Relaxed surfaces of Sc2SiO5 (C2/c)

Miller indices refer to the conventional cell with roughly a = 10.7 Å, b = 10.3 Å, c = 10.4 Å, beta = 93.5°. A slab's termination, or an adsorbate's site, needn't be the most stable one. Unless it was free, the lattice is the bulk crystal's, which may come from another functional.

A (20-1) slab (90 O, 36 Sc and 18 Si atoms), relaxed in r2SCAN:
144
Lattice="10.3799 0 0 5.1899 11.3378 0 0 0 29.4722" pbc="T T F"
O 2.176 4.571 7.51
O 10.713 6.629 7.486
O 7.73 8.359 7.527
O 7.444 0.674 7.612
O 5.51 9.97 7.778
O 4.856 1.701 8.118
Sc 3.247 3.048 8.114
Sc 8.84 6.809 8.058
Sc 14.058 10.623 8.051
Si 11.51 5.507 8.344
O 7.582 5.29 8.525
Si 6.614 9.022 8.49
O 2.214 1.486 8.617
O 13.187 8.991 8.647
Si 6.316 1.135 8.664
O 10.316 4.668 9.083
Sc 3.624 0.13 9.185
O 5.793 7.802 9.288
Sc 8.589 3.732 9.363
Sc 3.75 7.372 9.405
O 12.409 6.237 9.546
O 10.923 11.15 9.513
O 7.445 9.958 9.603
O 6.947 2.264 9.68
O 9.875 2.147 9.966
O 2.95 3.551 10.034
O 8.514 7.283 10.034
O 13.862 11.097 10.027
O 4.764 5.469 10.231
Sc 6.741 6.099 10.21
Sc 12.27 9.741 10.378
Sc 1.531 2.048 10.476
O 10.826 8.388 10.786
Si 9.385 0.907 10.912
O 3.129 0.698 11
Si 3.866 4.402 11.088
O 7.752 4.373 11.069
O 13.514 8.085 11.122
Si 9.393 7.805 11.28
O 0.455 0.396 11.443
Sc 11.965 6.712 11.572
Sc 6.689 2.619 11.746
Sc 7.118 10.343 11.683
O 4.743 3.265 11.875
O 8.447 1.478 12.1
O 2.957 5.243 12.148
O 9.911 6.487 12.126
O 8.639 8.915 12.186
O 6.965 6.564 12.325
O 5.71 8.984 12.441
O 12.675 10.244 12.421
O 1.961 2.656 12.465
O 5.695 0.871 12.716
Sc 3.736 1.51 12.797
Sc 8.482 5.129 12.86
Sc 14.031 8.75 12.988
O 9.977 3.751 13.19
Si 6.235 7.656 13.277
O 7.304 3.454 13.534
O 12.499 7.384 13.469
O 7.906 11.096 13.49
Si 11.786 11.084 13.506
Si 11.414 3.174 13.69
O 4.803 7.091 13.817
Sc 8.83 2.115 14.077
Sc 3.292 5.742 14.188
Sc 8.916 9.357 14.24
O 10.877 9.963 14.291
O 10.893 1.857 14.541
O 7.146 8.195 14.512
O 7.49 0.581 14.597
O 12.141 4.278 14.635
O 3.429 1.931 14.837
O 4.677 4.353 14.931
O 8.08 5.628 14.875
O 13.614 9.352 14.96
O 9.883 7.584 15.181
Sc 11.843 8.19 15.232
Sc 1.898 0.468 15.284
Sc 6.74 4.095 15.395
O 5.577 10.456 15.655
Si 4.156 3.035 15.782
O 8.266 2.755 15.938
Si 8.973 6.464 15.966
O 12.854 6.452 15.982
O 8.26 10.163 16.003
Si 14.525 9.892 16.195
O 5.593 2.458 16.283
Sc 6.729 8.798 16.484
Sc 7.088 1.081 16.612
Sc 11.833 4.7 16.675
O 9.875 5.339 16.756
O 3.229 3.553 17.007
O 4.669 8.564 17.031
O 8.085 7.303 17.051
O 13.795 10.984 17.147
O 2.233 0.966 17.325
O 12.121 8.632 17.286
O 10.849 11.06 17.346
O 7.123 4.732 17.372
O 10.827 2.945 17.597
Sc 8.881 3.591 17.726
Sc 13.642 7.205 17.79
Sc 8.795 10.835 17.9
O 4.735 5.814 18.029
Si 11.366 9.743 18.192
O 7.246 9.463 18.35
Si 1.324 1.807 18.385
O 7.817 1.837 18.403
O 12.441 5.512 18.472
Si 6.184 5.303 18.56
O 9.934 9.159 18.686
Sc 3.659 4.161 18.996
Sc 8.489 7.806 19.095
O 0.426 0.74 19.241
Sc 8.829 0.11 19.262
O 2.24 2.659 19.438
O 6.898 6.45 19.445
O 12.246 10.265 19.438
O 5.695 4.063 19.506
O 8.623 3.945 19.792
O 13.315 7.589 19.869
O 8.351 11.311 19.926
O 9.837 6.397 19.959
Sc 6.981 2.478 20.109
Sc 6.63 10.175 20.067
O 4.587 9.745 20.184
Sc 11.946 6.08 20.287
O 5.253 1.541 20.389
Si 9.253 5.075 20.808
O 7.573 8.557 20.825
O 7.988 0.92 20.947
O 2.976 4.724 20.856
Si 14.146 8.525 20.983
Si 4.06 0.702 21.128
Sc 1.943 3.162 21.359
O 10.714 4.509 21.354
Sc 6.702 6.924 21.421
Sc 11.92 10.739 21.414
O 4.869 7.577 21.694
O 8.126 5.536 21.86
O 13.03 9.189 21.945
O 3.014 1.639 21.962
O 10.047 10.918 21.986

A (100) slab (60 O, 24 Sc and 12 Si atoms), relaxed in r2SCAN:
96
Lattice="10.3799 0 0 0 10.4923 0 0 0 24.5973" pbc="T T F"
O 2.873 0.141 7.354
O 7.507 5.387 7.354
O 5.01 3.675 7.483
O 5.37 8.921 7.483
Sc 3.522 2.087 7.888
O 2.269 3.655 7.885
Sc 6.857 7.333 7.888
O 8.111 8.901 7.885
Si 6.225 4.61 8.049
Si 4.155 9.857 8.049
Sc 6.908 0.005 8.153
Sc 3.472 5.251 8.153
O 8.097 1.505 8.285
O 2.282 6.752 8.285
O 5.029 0.747 8.402
O 5.35 5.993 8.402
O 6.971 3.913 9.306
O 3.409 9.159 9.306
O 9.859 3.111 9.447
Sc 8.807 5.033 9.413
O 0.521 8.358 9.447
Sc 1.573 10.279 9.413
O 2.498 1.694 9.618
Si 9.007 1.709 9.594
O 7.882 6.94 9.618
Si 1.373 6.955 9.594
O 9.971 0.37 9.716
Sc 1.447 3.576 9.749
O 0.409 5.617 9.716
Sc 8.933 8.822 9.749
O 3.256 4.701 10.113
O 7.124 9.947 10.113
O 8.13 1.9 10.989
O 2.25 7.146 10.989
Sc 6.727 3.464 11.278
Sc 3.653 8.71 11.278
O 4.778 0.091 11.354
O 8.279 4.935 11.367
O 5.601 5.338 11.354
O 2.101 10.181 11.367
Si 4.161 4.599 11.463
Si 6.219 9.845 11.463
Sc 3.285 1.471 11.597
O 4.673 3.027 11.553
Sc 7.095 6.717 11.597
O 5.707 8.274 11.553
O 1.776 2.993 11.792
O 8.604 8.239 11.792
O 3.414 5.112 12.805
O 6.966 10.358 12.805
Sc 8.474 1.388 13
O 0.517 5.077 13.044
Sc 1.905 6.634 13
O 9.863 10.323 13.044
Si 1.029 3.506 13.134
Si 9.351 8.752 13.134
O 9.968 2.767 13.243
O 7.291 3.17 13.23
O 0.411 8.013 13.243
O 3.089 8.416 13.23
Sc 8.842 4.641 13.319
Sc 1.537 9.887 13.319
O 2.94 0.958 13.608
O 7.44 6.204 13.608
O 1.934 3.404 14.485
O 8.446 8.65 14.485
Sc 3.743 4.528 14.848
Sc 6.637 9.775 14.848
O 4.781 2.488 14.882
O 5.599 7.734 14.882
Si 3.817 1.149 15.003
O 7.687 1.164 14.98
O 2.692 6.41 14.98
Si 6.563 6.396 15.003
O 5.711 4.993 15.15
O 4.669 10.239 15.15
Sc 6.763 3.071 15.185
Sc 3.617 8.317 15.185
O 8.599 4.192 15.292
O 1.781 9.438 15.292
O 10.219 2.112 16.195
O 0.16 7.358 16.195
O 2.908 1.353 16.313
O 7.472 6.599 16.313
Sc 1.718 2.854 16.444
Sc 8.662 8.1 16.444
Si 9.345 3.494 16.549
Si 1.035 8.74 16.549
Sc 8.712 0.772 16.71
O 2.921 4.449 16.712
Sc 1.667 6.018 16.71
O 7.459 9.696 16.712
O 0.18 4.43 17.114
O 10.2 9.676 17.114
O 8.063 2.717 17.243
O 2.317 7.963 17.243

A (111) slab (60 O, 24 Sc and 12 Si atoms), relaxed in r2SCAN:
96
Lattice="7.444 0 0 0.8803 13.2192 0 0 0 26.3475" pbc="T T F"
O 2.554 1.328 7.578
O 8.084 10.459 7.705
O 6.644 13.133 7.784
O 1.251 4.095 7.901
O 3.791 8.537 8.012
Si 1.644 2.487 8.241
Si 7.061 11.591 8.25
O 5.515 11.05 8.344
O 7.519 2.077 8.431
Sc 4.631 13.123 8.447
O 5.764 6.123 8.534
Sc 1.741 8.934 8.481
O 3.186 6.201 8.738
Si 4.455 7.17 8.716
Sc 6.724 4.179 8.752
O 2.43 2.827 9.632
Sc 6.539 0.916 9.693
Sc 2.112 4.93 9.688
Sc 4.481 9.965 9.664
O 7.707 12.06 9.693
O 0.771 7.857 9.775
O 3.601 12.11 9.904
O 5.074 8.007 10.022
O 2.499 9.778 10.136
O 4.579 0.673 10.168
O 5.822 3.068 10.18
O 7.607 5.008 10.357
Sc 6.656 6.893 10.545
Sc 1.822 11.679 10.862
Sc 3.936 2.525 10.963
O 0.384 0.614 11.321
O 3.213 4.417 11.296
O 5.423 10.578 11.352
O 2.958 6.951 11.573
Sc 1.733 8.486 11.65
Sc 4.695 12.6 11.668
O 5.385 5.683 11.836
O 8.046 10.31 11.896
Sc 6.64 4.012 12.012
O 2.817 1.167 12.117
Si 3.774 5.698 12.125
O 7.489 7.506 12.374
Si 1.236 1.357 12.512
Si 6.584 10.653 12.498
O 3.024 11.734 12.578
O 5.061 2.818 12.683
O 0.845 2.948 12.66
O 6.399 12.229 12.949
O 2.857 9.201 13.398
O 7.531 5.262 13.687
O 3.315 5.392 13.665
Si 7.14 6.852 13.836
O 6.232 9.695 13.77
Si 2.672 10.776 13.849
O 0.886 0.704 13.973
Si 4.601 2.512 14.222
O 5.558 7.043 14.23
Sc 1.735 4.197 14.336
O 2.99 2.527 14.512
O 1.21 11.119 14.452
Sc 4.561 8.829 14.679
Sc 7.523 12.943 14.697
O 5.418 1.259 14.775
O 0.547 7.596 15.027
O 3.833 10.851 14.996
O 5.163 3.793 15.052
Sc 4.44 5.685 15.385
Sc 7.434 9.75 15.486
Sc 1.72 1.317 15.802
O 0.768 3.202 15.99
O 2.554 5.142 16.167
O 3.796 7.537 16.179
O 6.757 11.651 16.211
O 3.302 0.202 16.326
O 5.655 9.319 16.443
O 0.161 0.352 16.572
Sc 6.263 3.28 16.66
O 5.945 5.383 16.715
Sc 1.836 7.293 16.654
O 1.549 9.369 16.655
Sc 4.775 11.464 16.684
Si 3.921 1.04 17.631
O 5.189 2.009 17.61
Sc 1.651 4.031 17.596
O 2.612 2.087 17.814
O 0.856 6.133 17.917
Sc 4.625 8.306 17.9
Sc 7.515 12.495 17.866
O 3.741 10.379 18.003
Si 6.732 5.723 18.106
Si 2.195 9.838 18.098
O 5.465 12.892 18.336
O 7.125 4.115 18.446
O 2.612 8.296 18.564
O 1.172 10.97 18.642
O 5.822 6.881 18.769

A (001) slab (30 O, 12 Sc and 6 Si atoms), relaxed in r2SCAN:
48
Lattice="7.444 0 0 -0.2072 7.4412 0 0 0 24.436" pbc="T T F"
O 2.069 2.572 7.234
Sc 0.79 4.103 7.72
O 6.312 4.912 7.655
O 3.88 0.49 7.921
Sc 5.47 6.701 7.898
Si 3.028 1.847 8.279
O 1.919 5.471 8.287
O 7.094 0.412 8.425
O 3.916 2.826 9.204
O 7.351 2.913 9.172
O 1.961 1.188 9.52
Si 0.274 1.374 9.544
Sc 5.597 4.046 9.515
Sc 2.819 6.631 9.52
O 4.77 5.979 9.599
O 6.919 5.201 10.858
O 7.216 0.933 11.023
O 2.154 5.669 11.128
O 5.062 3.278 11.335
O 4.02 0.325 11.381
Sc 3.248 2.172 11.438
Sc 5.616 6.85 11.509
O 1.278 3.233 11.648
Si 0.854 4.811 11.612
Si 5.036 3.939 12.824
O 4.612 5.518 12.788
Sc 0.275 1.9 12.927
Sc 2.643 6.579 12.998
O 2.078 0.984 13.055
O 0.828 5.473 13.101
O 3.736 3.081 13.308
O 6.326 0.376 13.413
O 6.416 3.55 13.578
O 1.12 2.772 14.837
O 4.137 0.121 14.916
Sc 3.072 2.119 14.916
Sc 0.293 4.705 14.921
Si 5.616 7.376 14.892
O 1.975 5.924 15.232
O 5.983 5.837 15.264
O 6.448 0.898 16.011
O 3.972 3.28 16.149
Si 2.862 6.904 16.157
O 2.218 0.82 16.515
Sc 0.421 2.049 16.538
Sc 5.101 4.647 16.716
O 7.023 3.838 16.781
O 3.821 6.178 17.202
